Relaxed structures from a DFT study of the Σ3 (11-1)/(-1-15)[1-10] asymmetric tilt grain boundary in rock-salt ZrN

They can include metastable forms and reference structures, such as a clean host or a free molecule. Learned potentials proposed many of the starting structures, and made any amorphous part.

One form of the boundary (32 N and 32 Zr atoms), relaxed in r2SCAN:
64
Lattice="3.2427 0 0 1.6214 8.4248 -0.0003 0 -1.2292 29.8366" pbc="T T T"
N 2.432 4.212 0
N 4.053 7.008 0.009
Zr 2.432 0.473 1.284
Zr 0.811 3.277 1.31
Zr 2.432 6.076 1.304
N 2.432 7.954 2.616
N 2.432 2.351 2.673
N 4.053 5.14 2.671
Zr 0.811 1.365 3.988
Zr 4.053 7.011 3.993
Zr 2.432 4.27 4.087
N 2.432 6.157 5.148
N 2.432 0.445 5.226
N 0.811 3.212 5.253
Zr 2.432 2.455 6.582
Zr 2.432 7.88 6.552
N 2.432 4.029 7.987
Zr 4.053 5.43 8.274
N 2.432 7.058 8.665
Zr 2.432 0.213 9.248
N 0.811 1.734 9.729
Zr 2.432 3.225 10.031
N 4.053 4.863 10.425
Zr 2.432 6.429 10.873
N 2.432 -0.457 11.388
Zr 0.811 1.097 11.884
N 2.432 2.673 12.259
Zr 4.053 4.224 12.72
N 2.432 5.785 13.122
Zr 4.053 7.328 13.585
N 0.811 0.459 14.08
Zr 2.432 2.047 14.477
N 0.811 3.597 14.918
Zr 2.432 5.147 15.36
N 4.053 6.735 15.756
Zr 0.811 -0.134 16.251
N 2.432 1.409 16.714
Zr 0.811 2.971 17.117
N 2.432 4.522 17.577
Zr 4.053 6.097 17.952
N 2.432 7.652 18.449
Zr 2.432 0.766 18.963
N 0.811 2.331 19.411
Zr 2.432 3.97 19.805
N 4.053 5.461 20.108
Zr 2.432 6.982 20.588
N 2.432 0.136 21.172
Zr 0.811 1.764 21.562
N 2.432 3.166 21.85
Zr 2.432 -0.685 23.285
Zr 2.432 4.739 23.255
N 4.053 3.982 24.583
N 2.432 6.75 24.61
N 2.432 1.038 24.689
Zr 2.432 2.925 25.75
Zr 0.811 0.184 25.844
Zr 4.053 5.829 25.848
N 2.432 -0.759 27.22
N 0.811 2.054 27.165
N 2.432 4.844 27.164
Zr 2.432 1.119 28.533
Zr 4.053 3.917 28.527
Zr 2.432 6.722 28.552
N 0.811 0.187 29.827

One form of the boundary (28 N and 28 Zr atoms), relaxed in r2SCAN:
56
Lattice="3.2427 0 0 1.6214 8.4248 0.0008 0 -1.8331 26.1163" pbc="T T T"
N 1.621 0 0
N 1.621 5.609 0.01
Zr 1.621 1.878 1.279
Zr 3.243 4.692 1.333
Zr 1.621 7.478 1.338
N 3.243 0.956 2.599
N 1.621 3.77 2.66
N 3.243 6.506 2.692
Zr 1.621 -0.009 3.931
Zr 3.243 2.803 3.982
Zr 1.621 5.698 4.172
N 1.621 1.847 5.145
N 3.243 4.653 5.149
N 1.621 7.611 5.181
Zr 3.243 0.954 6.457
Zr 3.243 4.263 7.217
N 1.621 5.634 7.832
Zr 3.243 7.134 8.263
N 3.243 0.323 8.614
Zr 1.621 1.901 9.119
N 3.243 3.46 9.518
Zr 1.621 4.948 9.978
N 3.243 6.578 10.385
Zr 3.243 -0.27 10.817
N 1.621 1.256 11.312
Zr 3.243 2.83 11.715
N 1.621 4.389 12.206
Zr 3.243 5.964 12.603
N 0 -0.915 13.058
Zr 1.621 0.63 13.513
N 3.243 2.205 13.91
Zr 1.621 3.764 14.401
N 3.243 5.338 14.804
Zr 1.621 6.864 15.299
N 1.621 0.016 15.731
Zr 3.243 1.646 16.138
N 1.621 3.134 16.599
Zr 3.243 4.693 16.998
N 1.621 6.271 17.502
Zr 1.621 -0.54 17.853
N 3.243 0.96 18.284
Zr 1.621 2.331 18.899
Zr 1.621 5.64 19.659
N 3.243 -1.017 20.936
N 1.621 1.941 20.968
N 3.243 4.747 20.972
Zr 3.243 0.896 21.944
Zr 1.621 3.791 22.135
Zr 3.243 6.603 22.186
N 1.621 0.088 23.425
N 3.243 2.824 23.456
N 1.621 5.638 23.518
Zr 3.243 -0.884 24.778
Zr 1.621 1.902 24.784
Zr 3.243 4.716 24.838
N 3.243 0.985 26.106

One form of the boundary (31 N and 31 Zr atoms), relaxed in r2SCAN:
62
Lattice="3.2427 0 0 1.6214 8.4248 0.0034 0 1.2942 28.9397" pbc="T T T"
N 2.432 1.402 0.025
N 0.811 4.212 0
Zr 2.432 3.274 1.331
Zr 4.053 6.124 1.33
Zr 0.811 0.453 1.355
N 0.811 2.333 2.594
N 2.432 5.181 2.66
N 4.053 7.948 2.675
Zr 2.432 1.402 3.976
Zr 0.811 4.159 3.97
Zr 2.432 6.947 3.996
N 2.432 3.364 5.229
N 4.053 6.019 5.238
N 2.432 0.774 6.089
Zr 0.811 2.287 6.502
Zr 2.432 5.291 6.582
N 2.432 6.884 7.971
Zr 4.053 8.361 7.99
N 0.811 1.462 8.683
Zr 2.432 3.097 9.198
N 0.811 4.616 9.74
Zr 2.432 6.12 9.991
N 4.053 7.695 10.474
Zr 0.811 0.824 10.861
N 2.432 2.372 11.335
Zr 0.811 3.923 11.857
N 2.432 5.517 12.255
Zr 4.053 7.062 12.722
N 2.432 8.605 13.101
Zr 2.432 1.731 13.582
N 0.811 3.299 14.057
Zr 2.432 4.865 14.47
N 4.053 6.432 14.882
Zr 2.432 8 15.357
N 2.432 1.125 15.838
Zr 0.811 2.669 16.217
N 2.432 4.214 16.684
Zr 4.053 5.808 17.082
N 2.432 7.359 17.604
Zr 4.053 8.907 18.078
N 0.811 2.035 18.465
Zr 2.432 3.611 18.948
N 4.053 5.115 19.199
Zr 2.432 6.634 19.741
N 4.053 8.268 20.256
Zr 0.811 1.37 20.949
N 2.432 2.846 20.968
Zr 2.432 4.439 22.358
Zr 4.053 7.443 22.438
N 2.432 8.956 22.85
N 0.811 3.711 23.702
N 2.432 6.367 23.71
Zr 2.432 2.784 24.943
Zr 4.053 5.572 24.969
Zr 2.432 8.328 24.963
N 0.811 1.783 26.264
N 2.432 4.55 26.279
N 4.053 7.397 26.345
Zr 0.811 3.607 27.609
Zr 2.432 6.457 27.608
Zr 4.053 9.278 27.584
N 2.432 8.329 28.914

One form of the boundary (62 N and 62 Zr atoms), relaxed in r2SCAN:
124
Lattice="6.4854 0 -0.0014 -1.6214 8.4248 0.0006 0.016 1.5403 28.8365" pbc="T T T"
N 5.664 1.402 -0.002
N 0.821 4.209 0
N 4.037 4.217 0
N -0.807 7.024 0.002
N 2.429 7.028 0.004
Zr 0.808 0.469 1.307
Zr 4.056 0.46 1.299
Zr 2.438 3.262 1.291
Zr 5.67 3.29 1.276
Zr 0.808 6.088 1.312
Zr 4.055 6.096 1.303
N 0.825 2.319 2.636
N 4.04 2.345 2.656
N -0.812 5.155 2.655
N 2.434 5.158 2.651
N 0.811 7.96 2.655
N 4.054 7.956 2.669
Zr 5.67 1.435 3.96
Zr 0.818 4.169 3.961
Zr 4.051 4.234 3.999
Zr -0.795 7.057 4.041
Zr 2.419 7.06 4.041
Zr 2.435 1.345 4.051
N 2.428 3.266 5.211
N 5.682 3.272 5.2
N 0.81 6.007 5.201
N 0.758 0.501 5.253
N 4.108 0.507 5.263
N 4.055 6.149 5.343
Zr 0.814 2.342 6.548
Zr 4.054 2.347 6.545
Zr -0.77 5.247 6.562
Zr 2.392 5.259 6.562
Zr 4.059 7.912 6.729
N -0.794 6.963 7.843
N 2.426 6.971 7.843
Zr 0.813 8.404 8.183
N 0.857 1.665 8.678
N 4.011 1.672 8.679
Zr 5.679 3.139 9.178
Zr 2.432 3.233 9.187
N 0.815 4.732 9.694
N 4.061 4.722 9.658
Zr -0.836 6.256 9.893
Zr 2.47 6.278 9.896
N 0.813 7.835 10.335
N 4.061 7.78 10.531
Zr 0.79 0.939 10.767
Zr 4.082 0.943 10.774
N 2.433 2.494 11.298
N 5.681 2.496 11.314
Zr 0.814 4.063 11.812
Zr 4.059 4.06 11.806
N -0.805 5.644 12.187
N 2.436 5.641 12.196
Zr 0.816 7.191 12.622
Zr 4.057 7.165 12.68
N -0.804 8.724 13.075
N 2.435 8.727 13.068
Zr 5.678 1.849 13.508
Zr 2.439 1.863 13.525
N 0.812 3.417 13.988
N 4.061 3.405 14.026
Zr 2.437 4.983 14.418
Zr 5.68 4.983 14.417
N 4.061 6.548 14.849
N 0.813 6.561 14.81
Zr -0.804 8.117 15.328
Zr 2.434 8.103 15.311
N 2.439 1.239 15.769
N 5.678 1.242 15.762
Zr 0.816 2.8 16.156
Zr 4.058 2.775 16.214
N 2.437 4.325 16.64
N 5.679 4.322 16.649
Zr 0.814 5.905 17.03
Zr 4.06 5.903 17.024
N -0.807 7.47 17.522
N 2.44 7.472 17.539
Zr 0.792 9.023 18.062
Zr 4.084 9.027 18.069
N 0.813 2.186 18.305
N 4.061 2.131 18.502
Zr 2.404 3.688 18.94
Zr 5.71 3.71 18.944
N 4.058 5.234 19.142
N 0.813 5.244 19.178
Zr 2.441 6.733 19.65
Zr -0.806 6.827 19.658
N 0.863 8.294 20.157
N 4.017 8.301 20.159
Zr 4.061 1.562 20.653
N 2.447 2.995 20.993
N 5.668 3.002 20.993
Zr 0.814 2.054 22.107
Zr 2.481 4.707 22.275
Zr 5.644 4.719 22.275
Zr 0.82 7.619 22.292
Zr 4.06 7.624 22.288
N 0.818 3.817 23.494
N 4.064 3.958 23.636
N -0.809 6.694 23.636
N 2.446 6.7 23.626
N 0.766 9.459 23.573
N 4.116 9.465 23.583
Zr 2.455 2.906 24.796
Zr 5.669 2.909 24.795
Zr 0.822 5.732 24.838
Zr 2.439 8.621 24.785
Zr 4.055 5.797 24.875
Zr -0.797 8.531 24.877
N 0.82 2.01 26.168
N 4.062 2.006 26.181
N 2.439 4.808 26.185
N 5.685 4.811 26.181
N 0.834 7.621 26.18
N 4.049 7.647 26.2
Zr 0.819 3.87 27.533
Zr 4.066 3.878 27.524
Zr 2.435 6.704 27.545
Zr 0.818 9.506 27.537
Zr 4.066 9.497 27.529
Zr -0.796 6.676 27.561
N 2.444 2.938 28.832

The cleaved cell (6 N and 6 Zr atoms, net moment 0.8 μB), relaxed in r2SCAN with forces of up to 0.10 eV/Å left:
12
Lattice="1.6214 2.8083 0 -1.6214 2.8083 0 0 0 28.886" pbc="T T F"
Zr 0.001 3.744 7.351
N -1.621 2.808 8.631
Zr 0.001 1.872 9.909
N 0.001 3.744 11.259
Zr -1.621 2.808 12.617
N 0.001 1.872 13.896
Zr 0.001 3.744 15.21
N -1.621 2.808 16.593
Zr 0.001 1.872 17.897
N 0.001 3.744 19.099
Zr -1.621 2.808 20.78
N 0.001 1.872 21.535
